Relaxed crystal structures

SrMnPF (P4/nmm), relaxed in r2SCAN:
{"group": "P4/nmm", "origin": 2, "cell": {"a": 4.038, "c": 8.965}, "sites": [["Sr", "2c", 0.25, 0.25, 0.3419], ["Mn", "2a", 0.75, 0.25, 0], ["P", "2c", 0.25, 0.25, 0.8454], ["F", "2b", 0.75, 0.25, 0.5]]}

SrMn2P2 (P-3m1), relaxed in r2SCAN:
{"group": "P-3m1", "cell": {"a": 4.152, "c": 7.082}, "sites": [["Sr", "1a", 0, 0, 0], ["Mn", "2d", "1/3", "2/3", 0.6166], ["P", "2d", "1/3", "2/3", 0.2777]]}

SrMn2P2 (I4/mmm), relaxed in r2SCAN:
{"group": "I4/mmm", "cell": {"a": 3.966, "c": 12.554}, "sites": [["Sr", "2a", 0, 0, 0], ["Mn", "4d", 0, 0.5, 0.25], ["P", "4e", 0, 0, 0.3605]]}

Sr2MnP2 (Ibam), relaxed in r2SCAN:
{"group": "Ibam", "cell": {"a": 6.629, "b": 12.48, "c": 6.113}, "sites": [["Sr", "8j", 0.1806, 0.3568, 0], ["Mn", "4a", 0, 0, 0.25], ["P", "8j", 0.2095, 0.1088, 0]]}

Sr2MnP2 (Cmc21), relaxed in r2SCAN:
{"group": "Cmc2_1", "cell": {"a": 4.27, "b": 16.058, "c": 7.557}, "sites": [["Sr", "4a", 0, 0.2936, 0.48], ["Sr", "4a", 0, 0.4615, 0.1482], ["Mn", "4a", 0, 0.0925, 0.2893], ["P", "4a", 0, 0.0578, -0.0503], ["P", "4a", 0, 0.3355, 0.8636]]}

SrMnP2 (P21/m), relaxed in r2SCAN:
{"group": "P2_1/m", "cell": {"a": 4.041, "b": 3.847, "c": 10.892, "beta": 92.68}, "sites": [["Sr", "2e", 0.2847, 0.25, 0.2811], ["Mn", "2e", 0.7495, 0.25, -0.0039], ["P", "2e", 0.2334, 0.25, 0.8695], ["P", "2e", 0.8271, 0.25, 0.4934]]}

Sr2MnP2 (P4/nmm), relaxed in r2SCAN:
{"group": "P4/nmm", "origin": 2, "cell": {"a": 4.22, "c": 14.819}, "sites": [["Sr", "2c", 0.25, 0.25, 0.8122], ["Sr", "2c", 0.25, 0.25, 0.4077], ["Mn", "2a", 0.75, 0.25, 0], ["P", "2c", 0.25, 0.25, 0.0912], ["P", "2c", 0.25, 0.25, 0.6226]]}

SrMnP2 (Cmme), relaxed in r2SCAN:
{"group": "Cmme", "cell": {"a": 9.814, "b": 5.816, "c": 6.126}, "sites": [["Sr", "4g", 0, 0.25, 0.7067], ["Mn", "4a", 0.25, 0, 0], ["P", "8n", 0.1152, 0.25, 0.2186]]}

SrMn2P2F (I4/mmm), relaxed in r2SCAN:
{"group": "I4/mmm", "cell": {"a": 4.067, "c": 27.101}, "sites": [["Sr", "4e", 0, 0, 0.1982], ["Mn", "8g", 0, 0.5, 0.0859], ["P", "4e", 0, 0, 0.0404], ["P", "4e", 0, 0, 0.3641], ["F", "4d", 0, 0.5, 0.25]]}

SrMnP2 (Cccm), relaxed in r2SCAN:
{"group": "Cccm", "cell": {"a": 6.021, "b": 9.677, "c": 5.92}, "sites": [["Sr", "4f", 0.25, 0.75, 0], ["Mn", "4a", 0, 0, 0.25], ["P", "8l", 0.2364, 0.1322, 0]]}

Sr3Mn2P4 (C2/m), relaxed in r2SCAN:
{"group": "C2/m", "cell": {"a": 13.41, "b": 5.744, "c": 5.61, "beta": 94.95}, "sites": [["Sr", "2d", 0, 0.5, 0.5], ["Sr", "4i", 0.2088, 0, 0.2595], ["Mn", "4g", 0, 0.2446, 0], ["P", "4i", 0.0532, 0, 0.6716], ["P", "4i", 0.6405, 0, 0.1243]]}

Sr3Mn2P2F4 (I4/mmm), relaxed in r2SCAN:
{"group": "I4/mmm", "cell": {"a": 4.051, "c": 23.735}, "sites": [["Sr", "2a", 0, 0, 0], ["Sr", "4e", 0, 0, 0.3788], ["Mn", "4d", 0, 0.5, 0.25], ["P", "4e", 0, 0, 0.1918], ["F", "8g", 0, 0.5, 0.061]]}
